Relaxed crystal structures

CaMnZr2O6 (R3), relaxed in r2SCAN+U:
{"group": "R3", "cell": {"a": 5.513, "c": 14.776}, "sites": [["Ca", "3a", 0, 0, 0], ["Mn", "3a", 0, 0, 0.2774], ["Zr", "3a", 0, 0, 0.4907], ["Zr", "3a", 0, 0, 0.7845], ["O", "9b", 0.0246, 0.6248, 0.0573], ["O", "9b", 0.0334, 0.3566, 0.5477]]}

MgMnHf2O6 (R3), relaxed in r2SCAN+U:
{"group": "R3", "cell": {"a": 5.36, "c": 14.25}, "sites": [["Mg", "3a", 0, 0, 0], ["Mn", "3a", 0, 0, 0.2829], ["Hf", "3a", 0, 0, 0.498], ["Hf", "3a", 0, 0, 0.789], ["O", "9b", 0.0267, 0.6646, 0.0652], ["O", "9b", 0.0501, 0.3623, 0.5602]]}

MgMnZr2O6 (R3), relaxed in r2SCAN+U:
{"group": "R3", "cell": {"a": 5.392, "c": 14.243}, "sites": [["Mg", "3a", 0, 0, 0], ["Mn", "3a", 0, 0, 0.2844], ["Zr", "3a", 0, 0, 0.5009], ["Zr", "3a", 0, 0, 0.7872], ["O", "9b", 0.0282, 0.6666, 0.0654], ["O", "9b", 0.0489, 0.3638, 0.5612]]}

CaMnTi2O6 (R3), relaxed in r2SCAN+U:
{"group": "R3", "cell": {"a": 5.222, "c": 14.592}, "sites": [["Ca", "3a", 0, 0, 0], ["Mn", "3a", 0, 0, 0.2752], ["Ti", "3a", 0, 0, 0.4872], ["Ti", "3a", 0, 0, 0.7851], ["O", "9b", 0.0143, 0.6048, 0.0585], ["O", "9b", 0.0358, 0.3446, 0.5441]]}
